Relaxed structures: OsTlCl6

One point defect at a time was put into OsTlCl6: Os vacancy; Cl-on-Os antisite; Tl vacancy. The perfect cell has 32 atoms. Its lattice was held, and the atoms relaxed.

OsTlCl6 (R-3m), spin-polarized, relaxed in r2SCAN:
{"group": "R-3m", "cell": {"a": 9.576, "c": 8.249}, "sites": [["Cl", "18h", 0.1075, 0.5538, 0.3298], ["Os", "3b", 0, 0, 0.5], ["Tl", "3a", 0, 0, 0]]}

OsTlCl6 (R-3m), spin-polarized, relaxed in PBEsol:
{"group": "R-3m", "cell": {"a": 9.444, "c": 8.056}, "sites": [["Cl", "18h", 0.1062, 0.5531, 0.3334], ["Os", "3b", 0, 0, 0.5], ["Tl", "3a", 0, 0, 0]]}

A neutral Cl-on-Os antisite in OsTlCl6 (R-3m), 32-atom cell, spin-polarized, relaxed in r2SCAN:
{"group": "R-3m", "cell": {"a": 9.576, "c": 32.997}, "sites": [["Cl", "3b", 0, 0, 0.5], ["Cl", "18h", 0.1049, 0.5525, 0.2081], ["Cl", "18h", 0.107, 0.5535, 0.7075], ["Cl", "18h", 0.1072, 0.5536, 0.9575], ["Cl", "18h", 0.1076, 0.5538, 0.4573], ["Os", "3a", 0, 0, 0], ["Os", "6c", 0, 0, 0.2503], ["Tl", "6c", 0, 0, 0.1273], ["Tl", "6c", 0, 0, 0.3757]]}

A neutral Cl-on-Os antisite in OsTlCl6 (R-3m), 32-atom cell, spin-polarized, relaxed in PBEsol:
{"group": "R-3m", "cell": {"a": 9.444, "c": 32.225}, "sites": [["Cl", "3b", 0, 0, 0.5], ["Cl", "18h", 0.1034, 0.5517, 0.2089], ["Cl", "18h", 0.1053, 0.5526, 0.7084], ["Cl", "18h", 0.1056, 0.5528, 0.9583], ["Cl", "18h", 0.1064, 0.5532, 0.4582], ["Os", "3a", 0, 0, 0], ["Os", "6c", 0, 0, 0.2503], ["Tl", "6c", 0, 0, 0.1274], ["Tl", "6c", 0, 0, 0.3757]]}

A neutral Tl vacancy in OsTlCl6 (R-3m), 32-atom cell, spin-polarized, relaxed in r2SCAN:
{"group": "R3m", "cell": {"a": 9.576, "c": 32.997}, "sites": [["Cl", "9b", 0.1067, 0.5534, 0.0796], ["Cl", "9b", 0.1075, 0.5538, 0.8332], ["Cl", "9b", 0.1082, 0.5541, 0.5815], ["Cl", "9b", 0.1083, 0.5542, 0.3345], ["Cl", "9b", 0.22, 0.44, 0.2537], ["Cl", "9b", 0.2204, 0.4409, 0.5002], ["Cl", "9b", 0.2208, 0.4416, 0.7518], ["Cl", "9b", 0.2208, 0.4416, 0.9988], ["Os", "3a", 0, 0, 0.1267], ["Os", "3a", 0, 0, 0.374], ["Os", "3a", 0, 0, 0.626], ["Os", "3a", 0, 0, 0.8733], ["Tl", "3a", 0, 0, 0], ["Tl", "3a", 0, 0, 0.2498], ["Tl", "3a", 0, 0, 0.7502]]}

A neutral Tl vacancy in OsTlCl6 (R-3m), 32-atom cell, spin-polarized, relaxed in PBEsol:
{"group": "R-3m", "cell": {"a": 9.444, "c": 32.225}, "sites": [["Cl", "18h", 0.1042, 0.5521, 0.0785], ["Cl", "18h", 0.1062, 0.5531, 0.8356], ["Cl", "18h", 0.107, 0.5535, 0.5809], ["Cl", "18h", 0.1072, 0.5536, 0.3371], ["Os", "6c", 0, 0, 0.128], ["Os", "6c", 0, 0, 0.3723], ["Tl", "3a", 0, 0, 0], ["Tl", "6c", 0, 0, 0.2495]]}
